Relaxed structures: Pnma Sn2S3(101) on Fd-3m Si(110)

1 cell of Sn2S3(101) on 3 of Si(110), with [010] along [1-10]; the film is strained by +2.3% and −2.5% in the plane and +0.0% along its normal. The learned potential PET-MAD placed the film on the substrate, for up to three pairs of terminations. DFT then relaxed up to 6 Å on each side of the interface, with the rest of the substrate held and the rest of the film rigid, and the same atoms of each slab alone.

The strained slab of Pnma Sn2S3(101) alone (36 S and 24 Sn atoms), relaxed in r2SCAN+rVV10:
60
Lattice="3.8403 0 0 0 16.293 0 0 0 38.4" pbc="T T F"
Sn 1.926 7.151 6.909
S 0.006 5.637 7.822
S 1.923 16.212 9.04
S 1.925 8.367 9.186
Sn 1.923 2.559 9.289
Sn 0.004 6.846 10.075
S 0.002 13.505 10.703
Sn 0.003 16.011 10.758
S 1.924 5.284 10.937
S 0.003 2.245 11.034
S 0.003 7.925 12.347
S 1.922 10.86 12.267
Sn 1.922 13.334 12.491
S 1.923 15.895 12.568
Sn 1.923 6.379 13.283
Sn 0.002 10.5 14.044
S 0.003 4.909 14.153
S 0.002 13.2 14.238
Sn 1.923 2.195 14.284
S 0.005 0.776 15.432
S 1.917 7.672 15.407
Sn 3.837 6.251 16.557
S 1.924 11.538 16.604
S 1.918 3.535 16.688
Sn 1.92 14.248 16.8
Sn 3.839 2.065 17.576
S 0.003 8.848 18.266
Sn 0.004 11.379 18.324
S 1.919 0.548 18.535
S 0.002 13.849 18.599
S 1.922 6.196 19.796
S 0.002 3.212 19.86
Sn 1.924 8.666 20.072
S 1.924 11.198 20.13
Sn 1.922 1.701 20.823
Sn 0.002 5.819 21.602
S 0.003 0.227 21.712
S 0.002 8.518 21.796
Sn 1.923 13.807 21.843
S 1.917 2.99 22.965
S 0.005 12.388 22.991
Sn 3.837 1.57 24.115
S 1.924 6.856 24.162
S 1.918 15.147 24.247
Sn 1.92 9.567 24.359
Sn 0 13.678 25.123
S 0.004 4.156 25.837
Sn 0.005 6.714 25.911
S 1.923 12.132 26.044
S 0 9.196 26.116
S 1.925 1.516 27.392
S 0.001 14.757 27.45
Sn 1.928 4.052 27.652
S 1.923 6.562 27.69
Sn 1.925 13.201 28.315
Sn 0.005 1.225 29.141
S 0.005 11.689 29.239
S 0.006 3.862 29.366
S 1.928 14.439 30.566
Sn 0.007 12.943 31.498
